Relaxed point defects in PdO2 (P-3m1)

Each is one defect in a periodic cell, named by the atoms that it adds and removes. Nearby atoms may have rearranged, and its site needn't be the most stable one. Unless it was free, the lattice is the bulk crystal's, which may come from another functional.

One Pd vacancy (O48Pd23, charge -4), relaxed in r2SCAN+rVV10:
71
Lattice="6.1002 0 -8.281 -3.0501 5.2829 -8.281 3.0501 5.2829 8.281" pbc="T T T"
Pd 3.051 5.283 -12.457
O 1.533 4.411 -11.468
O 4.568 4.406 -11.471
O 3.053 7.036 -11.471
O 3.035 3.526 -9.267
O 4.579 6.148 -9.268
O 1.539 6.174 -9.269
Pd 4.596 2.608 -8.277
Pd -0.043 5.285 -8.289
Pd 3.05 5.284 -8.28
Pd 4.599 7.962 -8.284
O 3.056 1.758 -7.297
O -1.426 4.346 -7.274
O 1.53 4.391 -7.297
O 4.58 4.422 -7.294
O -0.007 7.04 -7.303
O 3.034 7.047 -7.295
O 6.104 7.054 -7.305
O 4.46 9.613 -7.251
O 6.103 1.905 -7.241
O 4.568 0.882 -5.134
O 0.008 3.497 -5.133
O 3.051 3.519 -5.113
O 6.122 3.543 -5.134
O -1.517 6.169 -5.133
O 1.523 6.162 -5.11
O 4.578 6.166 -5.109
O 3.028 8.809 -5.128
O 6.102 8.795 -5.131
Pd 4.581 2.641 -4.158
Pd -0.002 5.28 -4.156
Pd 4.575 7.929 -4.153
Pd 3.051 0 -4.142
Pd -1.524 2.641 -4.142
Pd 1.528 2.636 -4.131
Pd 3.051 5.283 -4.141
Pd 6.105 5.286 -4.128
Pd 1.522 7.923 -4.125
O 0 1.771 -3.152
O 3.075 1.756 -3.155
O 1.524 4.399 -3.174
O 4.58 4.403 -3.173
O 7.62 4.397 -3.15
O 3.052 7.047 -3.17
O 6.094 7.069 -3.15
O -0.02 7.023 -3.15
O 1.535 9.683 -3.15
O 1.641 0.951 -1.036
O -0.001 3.511 -0.98
O 3.067 3.519 -0.993
O 6.11 3.526 -0.983
O 1.521 6.144 -0.993
O 4.572 6.174 -0.99
O 7.532 6.219 -1.009
O 0 8.663 -1.044
O 3.047 8.808 -0.988
Pd 1.505 2.602 -0.003
Pd 4.575 2.642 -0.004
Pd 0 5.283 -0.003
Pd 3.052 5.281 -0.008
Pd 6.144 5.282 0.002
Pd 4.577 7.923 -0.003
Pd 1.506 7.958 -0.009
O 1.522 4.417 0.979
O 4.563 4.392 0.981
O 3.067 7.038 0.979
O 3.05 3.529 3.188
O 1.536 6.159 3.187
O 4.57 6.155 3.185
Pd 1.526 2.641 4.139
Pd 3.052 5.282 4.174

One Pd vacancy (O48Pd23, charge -3, atomic moments summing to 0.9 μB), relaxed in r2SCAN+rVV10:
71
Lattice="6.1002 0 -8.281 -3.0501 5.2829 -8.281 3.0501 5.2829 8.281" pbc="T T T"
Pd 3.051 5.282 -12.454
O 1.533 4.407 -11.469
O 4.569 4.406 -11.469
O 3.052 7.036 -11.47
O 3.05 3.516 -9.255
O 4.581 6.147 -9.265
O 1.54 6.172 -9.264
Pd 1.527 2.641 -8.283
Pd 4.607 2.586 -8.271
Pd -0.03 5.286 -8.282
Pd 3.053 5.281 -8.281
Pd 4.594 7.962 -8.293
O 3.054 1.752 -7.297
O -1.41 4.343 -7.268
O 1.537 4.39 -7.299
O 4.582 4.406 -7.305
O -0.001 7.04 -7.297
O 3.04 7.046 -7.305
O 6.099 7.059 -7.309
O 4.452 9.612 -7.26
O 6.109 1.905 -7.238
O 4.569 0.882 -5.131
O 0.009 3.504 -5.122
O 3.051 3.519 -5.112
O 6.119 3.541 -5.124
O -1.517 6.168 -5.129
O 1.525 6.163 -5.111
O 4.579 6.162 -5.112
O 3.03 8.805 -5.122
O 6.103 8.795 -5.13
Pd 4.58 2.641 -4.156
Pd -0.001 5.281 -4.153
Pd 4.575 7.926 -4.154
Pd 3.051 0 -4.142
Pd -1.524 2.641 -4.142
Pd 1.528 2.639 -4.13
Pd 3.051 5.283 -4.142
Pd 6.103 5.285 -4.131
Pd 1.523 7.924 -4.128
O 0 1.771 -3.154
O 3.073 1.76 -3.163
O 1.524 4.404 -3.171
O 4.577 4.402 -3.173
O 7.62 4.398 -3.154
O -0.017 7.025 -3.16
O 3.051 7.047 -3.172
O 6.093 7.062 -3.161
O 1.534 9.684 -3.153
O 1.649 0.952 -1.027
O 0.003 3.506 -0.975
O 3.061 3.52 -0.983
O 6.104 3.526 -0.989
O 1.52 6.16 -0.98
O 4.566 6.175 -0.988
O 7.513 6.221 -1.017
O -0.007 8.661 -1.048
O 3.049 8.814 -0.988
Pd 1.51 2.602 0.007
Pd 4.576 2.641 -0.003
Pd 0 5.283 -0.003
Pd 3.05 5.284 -0.005
Pd 6.131 5.28 -0.003
Pd 1.494 7.979 -0.014
O 1.521 4.419 0.978
O 4.563 4.393 0.978
O 3.053 7.049 0.968
O 3.051 3.53 3.186
O 1.534 6.159 3.185
O 4.57 6.159 3.185
Pd 1.526 2.641 4.139
Pd 3.052 5.283 4.17

One interstitial O atom (O49Pd24, charge -1, atomic moments summing to 0.9 μB), loosely relaxed in r2SCAN+rVV10:
73
Lattice="6.1002 0 -8.281 -3.0501 5.2829 -8.281 3.0501 5.2829 8.281" pbc="T T T"
O 3.056 5.273 -14.498
Pd 4.587 2.623 -12.336
Pd -0.015 5.274 -12.344
Pd 3.055 5.276 -12.301
Pd 4.58 7.934 -12.339
O 1.526 4.405 -11.367
O 4.577 4.395 -11.361
O 3.055 7.039 -11.368
O 3.02 3.546 -9.317
O 4.587 6.135 -9.318
O 1.563 6.195 -9.318
Pd 4.569 2.663 -8.374
Pd 0.022 5.295 -8.371
Pd 4.577 7.918 -8.374
Pd 3.056 5.292 -8.333
O 3.056 1.771 -7.384
O 6.105 1.819 -7.443
O -1.477 4.383 -7.441
O 1.529 4.425 -7.358
O 4.573 4.403 -7.362
O 0.005 7.054 -7.385
O 3.072 7.052 -7.364
O 6.111 7.051 -7.385
O 4.534 9.677 -7.441
O 3.062 3.521 -5.068
O 1.52 6.142 -5.064
O 4.564 6.173 -5.061
O 4.536 0.902 -4.992
O -0.001 3.515 -5.047
O 6.096 3.519 -5.047
O -1.48 6.176 -4.991
O 6.101 8.748 -4.984
O 3.052 8.797 -5.046
Pd 1.535 2.629 -4.1
Pd 4.571 2.655 -4.057
Pd 0.019 5.27 -4.05
Pd 3.049 5.277 -4.091
Pd 6.098 5.289 -4.095
Pd 1.515 7.913 -4.097
Pd 4.564 7.908 -4.049
O 0.038 1.74 -3.114
O 3.041 1.761 -3.106
O 1.56 4.367 -3.107
O 4.578 4.44 -3.105
O 7.62 4.434 -3.113
O 0.01 7.045 -3.1
O 3.011 7.025 -3.107
O 6.102 7.029 -3.097
O 1.495 9.658 -3.115
O 1.529 0.882 -1.064
O 0.004 3.54 -1.051
O 6.097 3.525 -1.051
O 7.63 6.175 -1.069
O 0.001 8.814 -1.063
O 3.092 3.543 -1.043
O 1.527 6.127 -1.046
O 4.545 6.202 -1.045
O 3.066 8.808 -1.046
Pd 1.542 2.66 -0.099
Pd 4.591 2.656 -0.054
Pd 0.008 5.28 -0.054
Pd 3.056 5.292 -0.06
Pd 6.087 5.3 -0.101
Pd 1.536 7.914 -0.096
Pd 4.571 7.94 -0.051
O 1.542 4.396 0.912
O 4.586 4.427 0.912
O 3.044 7.048 0.916
O 3.035 3.517 3.213
O 4.578 6.144 3.206
O 1.533 6.166 3.213
Pd 3.051 5.277 4.183
Pd 3.051 5.294 8.151

One interstitial Pd atom (O48Pd25, charge +4), loosely relaxed in r2SCAN+rVV10:
73
Lattice="6.1002 0 -8.281 -3.0501 5.2829 -8.281 3.0501 5.2829 8.281" pbc="T T T"
Pd 3.054 5.285 -14.497
Pd 3.047 5.29 -11.924
O 4.679 4.348 -11.244
O 1.413 4.351 -11.24
O 3.049 7.178 -11.244
O 3.055 3.542 -9.258
O 4.565 6.141 -9.257
O 1.56 6.151 -9.257
Pd 4.551 2.636 -8.351
Pd 4.604 7.89 -8.35
Pd 0.024 5.311 -8.346
Pd 3.06 5.277 -8.248
O 6.111 1.592 -7.501
O -1.664 4.481 -7.498
O 4.725 9.769 -7.502
O 3.056 1.771 -7.358
O 0.019 7.038 -7.357
O 6.101 7.032 -7.354
O 1.492 4.402 -7.315
O 4.6 4.362 -7.315
O 3.083 7.073 -7.313
O 0 3.515 -5.073
O 3.073 3.507 -5.104
O 6.104 3.536 -5.077
O 1.493 6.155 -5.106
O 4.574 6.203 -5.103
O 3.037 8.813 -5.074
O 4.721 0.804 -4.933
O -1.669 6.083 -4.929
O 6.095 8.977 -4.93
Pd 1.554 2.634 -4.128
Pd -1.495 2.65 -4.08
Pd 4.599 2.684 -4.085
Pd 7.602 2.679 -4.081
Pd 0.016 5.248 -4.083
Pd 3.046 5.29 -4.147
Pd 6.091 5.324 -4.128
Pd 1.492 7.912 -4.131
Pd 4.526 7.935 -4.077
Pd 3.032 10.54 -4.086
O 0.001 1.744 -3.173
O 1.54 4.414 -3.153
O 4.559 4.424 -3.153
O 7.641 4.428 -3.175
O 3.036 7.035 -3.155
O 1.497 9.7 -3.174
O 3.067 1.775 -3.144
O -0.008 7.031 -3.147
O 6.081 7.067 -3.144
O 1.644 0.935 -1.191
O 7.528 6.221 -1.187
O 0.007 8.674 -1.188
O 0.026 3.502 -1.007
O 3.07 3.533 -0.995
O 6.115 3.538 -1.004
O 1.547 6.144 -0.998
O 4.566 6.155 -0.998
O 3.039 8.794 -1.006
Pd 1.58 2.632 -0.073
Pd 6.092 5.321 -0.068
Pd 1.506 7.884 -0.066
Pd 4.615 2.657 -0.02
Pd 0.014 5.244 -0.022
Pd 3.06 5.279 -0.004
Pd 4.553 7.934 -0.022
O 1.532 4.365 0.953
O 4.614 4.414 0.955
O 3.033 7.062 0.953
O 3.023 3.496 3.163
O 1.506 6.207 3.166
O 4.615 6.166 3.165
Pd 3.046 5.292 4.098
Pd 3.059 5.279 7.773

One interstitial Pd atom (O48Pd25, charge +2, atomic moments summing to 2 μB), loosely relaxed in r2SCAN+rVV10:
73
Lattice="6.1002 0 -8.281 -3.0501 5.2829 -8.281 3.0501 5.2829 8.281" pbc="T T T"
Pd 3.053 5.284 -14.497
Pd 4.599 2.643 -12.318
Pd -0.018 5.268 -12.322
Pd 4.565 7.954 -12.322
Pd 3.049 5.289 -11.941
O 4.669 4.349 -11.226
O 1.423 4.356 -11.228
O 3.053 7.164 -11.229
O 3.031 3.548 -9.28
O 4.571 6.123 -9.279
O 1.571 6.169 -9.279
Pd 4.557 2.642 -8.394
Pd 0.023 5.3 -8.391
Pd 4.592 7.898 -8.391
Pd 3.057 5.28 -8.274
O 6.111 1.649 -7.556
O -1.618 4.454 -7.552
O 4.676 9.742 -7.554
O 3.064 1.766 -7.387
O 0.008 7.034 -7.387
O 6.099 7.044 -7.387
O 1.494 4.411 -7.338
O 4.594 4.362 -7.341
O 3.085 7.07 -7.337
O 3.081 3.507 -5.084
O 1.492 6.149 -5.084
O 4.575 6.204 -5.081
O -0.007 3.52 -5.043
O 6.108 3.524 -5.045
O 3.048 8.817 -5.044
O 4.674 0.832 -4.88
O -1.62 6.109 -4.878
O 6.096 8.92 -4.875
Pd 1.551 2.634 -4.115
Pd 3.048 5.287 -4.132
Pd 6.096 5.317 -4.113
Pd 1.5 7.913 -4.117
Pd 4.592 2.679 -4.039
Pd 0.016 5.257 -4.038
Pd 4.537 7.93 -4.037
O 0.026 1.738 -3.151
O 7.636 4.446 -3.152
O 1.485 9.682 -3.153
O 3.056 1.78 -3.112
O 1.559 4.394 -3.137
O 4.566 4.446 -3.136
O 0.007 7.039 -3.112
O 3.016 7.025 -3.138
O 6.083 7.049 -3.109
O 1.634 0.929 -1.204
O 7.537 6.22 -1.205
O 0.003 8.688 -1.202
O 0.023 3.519 -1.041
O 3.09 3.544 -1.013
O 6.1 3.531 -1.038
O 1.54 6.122 -1.014
O 4.547 6.174 -1.013
O 3.05 8.788 -1.039
Pd 1.569 2.639 -0.114
Pd 6.09 5.313 -0.112
Pd 1.515 7.89 -0.111
Pd 4.607 2.656 -0.034
Pd 0.01 5.251 -0.037
Pd 3.058 5.281 -0.018
Pd 4.556 7.935 -0.035
O 1.531 4.364 0.93
O 4.614 4.419 0.933
O 3.026 7.062 0.933
O 3.022 3.499 3.186
O 1.513 6.206 3.191
O 4.612 6.158 3.187
Pd 3.049 5.288 4.123
Pd 3.058 5.28 7.791

One interstitial Pd atom (O48Pd25, charge +3, atomic moments summing to 1 μB), loosely relaxed in r2SCAN+rVV10:
73
Lattice="6.1002 0 -8.281 -3.0501 5.2829 -8.281 3.0501 5.2829 8.281" pbc="T T T"
Pd 3.053 5.284 -14.497
Pd 4.587 2.661 -12.352
Pd -0.04 5.283 -12.316
Pd 3.024 5.308 -11.933
O 1.407 4.364 -11.227
O 4.662 4.36 -11.248
O 3.039 7.184 -11.229
O 3.069 3.533 -9.27
O 4.585 6.129 -9.267
O 1.594 6.161 -9.274
Pd 4.569 2.624 -8.36
Pd 0.047 5.286 -8.396
Pd 4.62 7.885 -8.363
Pd 3.078 5.271 -8.264
Pd 1.577 7.928 -8.303
O -1.593 4.437 -7.565
O 6.129 1.589 -7.516
O 4.733 9.75 -7.513
O 3.07 1.762 -7.362
O 0.031 7.012 -7.38
O 6.128 7.029 -7.38
O 1.51 4.394 -7.342
O 4.611 4.354 -7.324
O 3.1 7.062 -7.323
O -0.014 3.524 -5.07
O 3.059 3.517 -5.078
O 6.078 3.539 -5.051
O 1.481 6.163 -5.104
O 4.562 6.218 -5.093
O 3.026 8.839 -5.051
O 4.65 0.849 -4.867
O -1.677 6.102 -4.918
O 6.077 8.98 -4.915
Pd 1.531 2.647 -4.114
Pd 7.587 2.683 -4.068
Pd -0.002 5.263 -4.077
Pd 3.033 5.304 -4.14
Pd 6.079 5.333 -4.121
Pd 1.48 7.923 -4.128
Pd 4.517 7.952 -4.064
Pd 4.57 2.697 -4.034
O -0.013 1.752 -3.162
O 7.622 4.44 -3.165
O 3.018 7.045 -3.151
O 1.463 9.69 -3.158
O 3.034 1.796 -3.103
O 1.529 4.422 -3.15
O 4.55 4.465 -3.138
O -0.02 7.041 -3.143
O 6.073 7.076 -3.134
O 1.65 0.921 -1.205
O 7.544 6.209 -1.184
O 0.018 8.668 -1.202
O 0.034 3.493 -1.016
O 3.089 3.523 -0.999
O 6.127 3.528 -1.007
O 1.556 6.104 -1.013
O 4.577 6.147 -1.001
O 3.072 8.773 -1.047
Pd 1.59 2.617 -0.087
Pd 6.109 5.307 -0.074
Pd 1.536 7.872 -0.116
Pd 0.027 5.235 -0.03
Pd 3.073 5.265 -0.011
Pd 4.576 7.922 -0.036
O 1.544 4.351 0.943
O 3.047 7.051 0.928
O 4.625 4.406 0.953
O 3.006 3.507 3.172
O 1.495 6.214 3.173
O 4.596 6.174 3.192
Pd 3.029 5.298 4.114
Pd 3.082 5.261 7.783

One interstitial Pd atom (O48Pd25, charge +1, atomic moments summing to 1 μB), loosely relaxed in r2SCAN+rVV10:
73
Lattice="6.1002 0 -8.281 -3.0501 5.2829 -8.281 3.0501 5.2829 8.281" pbc="T T T"
Pd 3.053 5.284 -14.497
Pd 4.591 2.657 -12.326
Pd -0.031 5.286 -12.3
Pd 3.039 5.302 -11.945
O 1.423 4.372 -11.221
O 4.661 4.359 -11.236
O 3.05 7.166 -11.22
O 3.04 3.538 -9.284
O 4.586 6.1 -9.287
O 1.602 6.176 -9.291
Pd 4.566 2.629 -8.387
Pd 0.037 5.283 -8.412
Pd 4.603 7.887 -8.395
Pd 3.071 5.272 -8.279
Pd 1.57 7.928 -8.314
O -1.594 4.43 -7.57
O 6.121 1.63 -7.541
O 4.685 9.729 -7.544
O 3.066 1.758 -7.382
O 0.022 7.016 -7.394
O 6.112 7.031 -7.398
O 1.505 4.404 -7.348
O 4.599 4.351 -7.334
O 3.096 7.055 -7.336
O 3.076 3.519 -5.069
O 1.487 6.155 -5.09
O 4.563 6.222 -5.082
O -0.009 3.528 -5.049
O 6.094 3.538 -5.034
O 3.034 8.836 -5.038
O 4.651 0.855 -4.862
O -1.629 6.122 -4.887
O 6.085 8.939 -4.89
Pd 1.541 2.644 -4.109
Pd 3.041 5.303 -4.127
Pd 6.086 5.335 -4.112
Pd 1.487 7.923 -4.118
Pd 4.58 2.694 -4.014
Pd 7.604 2.681 -4.037
Pd 0.009 5.268 -4.042
Pd 4.526 7.948 -4.037
O 0.016 1.747 -3.147
O 3.043 1.794 -3.092
O 1.558 4.401 -3.132
O 4.563 4.49 -3.12
O 7.62 4.469 -3.145
O -0.005 7.044 -3.116
O 3.001 7.039 -3.135
O 6.077 7.07 -3.114
O 1.454 9.676 -3.141
O 1.633 0.914 -1.21
O 7.545 6.21 -1.196
O 0.006 8.686 -1.212
O 3.063 8.775 -1.058
O 0.029 3.499 -1.036
O 3.105 3.53 -1.015
O 6.111 3.525 -1.034
O 1.543 6.079 -1.031
O 4.549 6.168 -1.018
Pd 1.58 2.62 -0.114
Pd 6.097 5.301 -0.108
Pd 1.527 7.874 -0.137
Pd 0.02 5.234 -0.038
Pd 3.065 5.266 -0.023
Pd 4.565 7.925 -0.042
O 1.543 4.346 0.931
O 4.619 4.413 0.939
O 3.03 7.05 0.919
O 3.01 3.513 3.185
O 1.507 6.217 3.183
O 4.601 6.164 3.198
Pd 3.035 5.297 4.128
Pd 3.067 5.266 7.795

O in place of one Pd atom (O49Pd23, charge -2, atomic moments summing to 1.8 μB), loosely relaxed in r2SCAN+rVV10:
72
Lattice="6.1002 0 -8.281 -3.0501 5.2829 -8.281 3.0501 5.2829 8.281" pbc="T T T"
O 2.65 5.051 -15.465
Pd 4.578 2.637 -12.394
Pd -0.004 5.283 -12.393
Pd 3.05 5.283 -12.417
O 1.529 4.409 -11.436
O 4.574 4.411 -11.445
O 3.052 7.043 -11.448
O 3.039 3.524 -9.292
O 1.519 6.174 -9.282
O 4.572 6.159 -9.294
Pd 4.585 2.625 -8.309
Pd -0.042 5.283 -8.308
Pd 3.042 5.284 -8.309
Pd 4.603 7.921 -8.325
O 3.046 1.772 -7.327
O 6.09 1.967 -7.261
O -1.356 4.294 -7.268
O 1.543 4.386 -7.326
O 4.574 4.434 -7.326
O -0.014 7.039 -7.319
O 3.03 7.039 -7.318
O 6.109 7.039 -7.331
O 4.534 9.661 -7.259
O 4.56 0.886 -5.085
O 0.007 3.495 -5.096
O 3.05 3.518 -5.102
O 6.109 3.542 -5.097
O -1.526 6.165 -5.113
O 1.525 6.163 -5.109
O 4.579 6.168 -5.096
O 3.038 8.811 -5.094
O 6.102 8.786 -5.084
Pd 1.526 2.638 -4.12
Pd 4.574 2.648 -4.13
Pd 7.624 2.645 -4.132
Pd -0.001 5.28 -4.145
Pd 3.049 5.284 -4.135
Pd 6.101 5.286 -4.116
Pd 1.52 7.925 -4.128
Pd 4.574 7.924 -4.121
O 3.064 1.769 -3.155
O 1.523 4.406 -3.166
O 4.571 4.407 -3.158
O -0.006 7.031 -3.17
O 3.041 7.042 -3.159
O 0.003 1.764 -3.141
O 7.62 4.399 -3.145
O 6.09 7.054 -3.148
O 1.525 9.677 -3.143
O 1.616 0.934 -1.02
O -0.004 3.513 -1.013
O 3.054 3.509 -1.003
O 6.107 3.525 -0.997
O 1.52 6.15 -1.016
O 4.572 6.163 -1.014
O 7.522 6.234 -1.025
O 0.011 8.671 -1.034
O 3.045 8.806 -1.017
Pd 1.502 2.606 -0.025
Pd 4.573 2.642 -0.019
Pd 0.002 5.277 -0.033
Pd 3.046 5.278 -0.031
Pd 6.111 5.309 -0.042
Pd 1.516 7.942 -0.033
Pd 4.57 7.931 -0.033
O 1.52 4.433 0.953
O 4.556 4.395 0.961
O 3.075 7.032 0.952
O 3.047 3.529 3.186
O 1.532 6.162 3.2
O 4.573 6.156 3.199
Pd 3.051 5.28 4.177

O in place of one Pd atom (O49Pd23, charge -4), loosely relaxed in r2SCAN+rVV10:
72
Lattice="6.1002 0 -8.281 -3.0501 5.2829 -8.281 3.0501 5.2829 8.281" pbc="T T T"
Pd 4.585 2.635 -12.392
Pd -0.001 5.282 -12.383
Pd 3.053 5.284 -12.423
O 4.576 4.409 -11.453
O 3.059 7.04 -11.451
O 1.537 4.413 -11.431
O 3.03 3.525 -9.305
O 4.586 6.108 -9.322
O 1.551 6.186 -9.309
Pd 4.597 2.617 -8.304
Pd -0.024 5.288 -8.312
Pd 3.052 5.277 -8.319
Pd 4.595 7.918 -8.346
O 3.046 1.771 -7.334
O -1.338 4.316 -7.272
O 1.552 4.394 -7.321
O 4.578 4.432 -7.32
O 0.003 7.049 -7.325
O 3.032 7.035 -7.331
O 6.114 7.035 -7.337
O 6.12 2.006 -7.24
O 4.42 9.597 -7.211
O 5.546 10.256 -7.038
O 4.558 0.893 -5.082
O 0.011 3.486 -5.109
O 3.054 3.523 -5.096
O 6.114 3.556 -5.102
O -1.527 6.165 -5.124
O 1.523 6.164 -5.11
O 4.576 6.178 -5.088
O 3.028 8.807 -5.086
O 6.106 8.781 -5.082
Pd -0.003 5.278 -4.155
Pd 1.531 2.636 -4.114
Pd 7.624 2.644 -4.136
Pd 4.578 2.653 -4.123
Pd 3.047 5.289 -4.129
Pd 6.104 5.293 -4.111
Pd 1.514 7.923 -4.12
Pd 4.576 7.926 -4.11
O 1.52 4.404 -3.169
O 4.575 4.429 -3.153
O -0.014 7.021 -3.164
O 3.03 7.044 -3.152
O 0.016 1.76 -3.132
O 3.078 1.763 -3.138
O 7.622 4.397 -3.142
O 6.1 7.068 -3.129
O 1.52 9.672 -3.131
O 1.616 0.937 -1.02
O 0.004 3.509 -1.015
O 3.081 3.526 -1.035
O 6.101 3.521 -1.035
O 1.515 6.141 -1.031
O 4.538 6.203 -1.048
O 7.551 6.213 -1.023
O 0.002 8.685 -1.042
O 3.047 8.816 -1.019
Pd 6.109 5.301 -0.065
Pd 1.515 2.62 -0.029
Pd 4.58 2.646 -0.041
Pd 0.007 5.273 -0.034
Pd 3.047 5.29 -0.049
Pd 4.572 7.934 -0.035
Pd 1.516 7.955 -0.033
O 4.553 4.401 0.942
O 1.536 4.439 0.955
O 3.076 7.034 0.953
O 3.046 3.534 3.188
O 4.578 6.15 3.207
O 1.539 6.161 3.203
Pd 3.053 5.28 4.186

O in place of one Pd atom (O49Pd23, charge -1, atomic moments summing to 2.7 μB), loosely relaxed in r2SCAN+rVV10:
72
Lattice="6.1002 0 -8.281 -3.0501 5.2829 -8.281 3.0501 5.2829 8.281" pbc="T T T"
Pd 0.008 5.286 -12.409
Pd 3.058 5.287 -12.42
O 1.533 4.41 -11.443
O 4.58 4.414 -11.443
O 3.056 7.048 -11.45
O 3.03 3.519 -9.272
O 1.493 6.159 -9.252
O 4.557 6.168 -9.271
Pd 4.571 2.625 -8.284
Pd -0.059 5.274 -8.271
Pd 3.028 5.279 -8.29
Pd 6.09 5.272 -8.297
Pd 4.588 7.907 -8.302
O 5.735 10.352 -7.688
O 3.033 1.763 -7.312
O 1.533 4.377 -7.31
O 4.561 4.424 -7.314
O -0.027 7.032 -7.291
O 3.026 7.038 -7.305
O 6.092 7.036 -7.313
O 4.616 9.711 -7.325
O 6.067 1.982 -7.213
O -1.348 4.269 -7.213
O 4.58 0.879 -5.112
O 0.018 3.507 -5.09
O 3.056 3.52 -5.106
O 6.118 3.546 -5.099
O -1.519 6.166 -5.113
O 1.532 6.162 -5.112
O 4.586 6.168 -5.102
O 3.057 8.814 -5.112
O 6.107 8.804 -5.106
Pd -1.517 2.644 -4.122
Pd 1.535 2.641 -4.12
Pd 4.585 2.647 -4.143
Pd 0.008 5.285 -4.141
Pd 3.056 5.285 -4.138
Pd 6.108 5.29 -4.121
Pd 1.531 7.929 -4.139
Pd 4.582 7.93 -4.135
O 3.076 1.768 -3.166
O 1.532 4.409 -3.163
O 4.577 4.403 -3.164
O 0.007 7.042 -3.175
O 3.054 7.048 -3.167
O 6.097 7.061 -3.158
O 1.536 9.684 -3.155
O 0.006 1.768 -3.144
O 7.628 4.403 -3.149
O 1.612 0.932 -0.986
O -0.014 3.505 -0.988
O 3.028 3.494 -0.971
O 6.095 3.518 -0.979
O 1.511 6.149 -0.993
O 4.569 6.146 -0.991
O 7.506 6.239 -1.008
O 0.009 8.67 -1.009
O 3.031 8.802 -0.99
Pd 1.484 2.597 0.011
Pd 4.558 2.634 0.002
Pd 3.034 5.268 -0.011
Pd 6.089 5.304 -0.019
Pd 1.51 7.933 -0.003
Pd 4.558 7.924 -0.017
O 1.506 4.429 0.971
O 4.553 4.39 0.976
O 3.059 7.025 0.965
O 3.055 3.532 3.18
O 1.536 6.169 3.193
O 4.58 6.162 3.191
Pd 1.532 2.648 4.146
Pd 3.057 5.286 4.169

O in place of one Pd atom (O49Pd23, charge -3, atomic moments summing to 0.9 μB), loosely relaxed in r2SCAN+rVV10:
72
Lattice="6.1002 0 -8.281 -3.0501 5.2829 -8.281 3.0501 5.2829 8.281" pbc="T T T"
Pd 4.58 2.638 -12.396
Pd -0.002 5.282 -12.391
Pd 3.05 5.285 -12.425
O 4.574 4.411 -11.451
O 1.532 4.411 -11.438
O 3.056 7.041 -11.449
O 3.03 3.529 -9.299
O 4.574 6.142 -9.304
O 1.527 6.176 -9.29
Pd 4.585 2.626 -8.305
Pd -0.038 5.281 -8.302
Pd 3.043 5.283 -8.31
Pd 4.602 7.922 -8.338
O 3.045 1.771 -7.33
O 1.546 4.386 -7.32
O 4.572 4.434 -7.32
O -0.007 7.042 -7.317
O 3.032 7.041 -7.322
O 6.11 7.038 -7.335
O 6.088 1.99 -7.234
O -1.346 4.285 -7.249
O 4.503 9.644 -7.22
O 5.675 10.329 -7.215
O 4.56 0.889 -5.09
O 0.011 3.489 -5.103
O 3.054 3.517 -5.096
O 6.113 3.551 -5.1
O -1.525 6.168 -5.118
O 1.524 6.164 -5.109
O 4.579 6.17 -5.092
O 3.03 8.809 -5.097
O 6.104 8.787 -5.091
Pd 1.528 2.636 -4.114
Pd 4.577 2.648 -4.127
Pd 7.624 2.646 -4.132
Pd -0.002 5.28 -4.149
Pd 3.049 5.285 -4.132
Pd 6.103 5.29 -4.112
Pd 1.518 7.924 -4.123
Pd 4.574 7.927 -4.122
O 1.523 4.404 -3.167
O 4.574 4.414 -3.155
O -0.011 7.027 -3.165
O 3.039 7.044 -3.158
O 0.005 1.765 -3.135
O 3.07 1.762 -3.142
O 7.619 4.401 -3.14
O 6.092 7.064 -3.138
O 1.524 9.676 -3.138
O 1.612 0.931 -1.015
O -0.002 3.51 -1.008
O 3.061 3.51 -1.015
O 6.108 3.525 -1.009
O 1.518 6.139 -1.024
O 4.56 6.175 -1.028
O 7.528 6.233 -1.03
O 0.011 8.668 -1.048
O 3.044 8.809 -1.013
Pd 6.111 5.306 -0.054
Pd 1.504 2.609 -0.018
Pd 4.574 2.641 -0.026
Pd 0.002 5.275 -0.032
Pd 3.047 5.278 -0.038
Pd 1.516 7.94 -0.034
Pd 4.569 7.93 -0.033
O 1.525 4.434 0.956
O 4.558 4.396 0.953
O 3.076 7.027 0.954
O 3.046 3.533 3.191
O 1.535 6.164 3.202
O 4.574 6.153 3.205
Pd 3.05 5.281 4.184
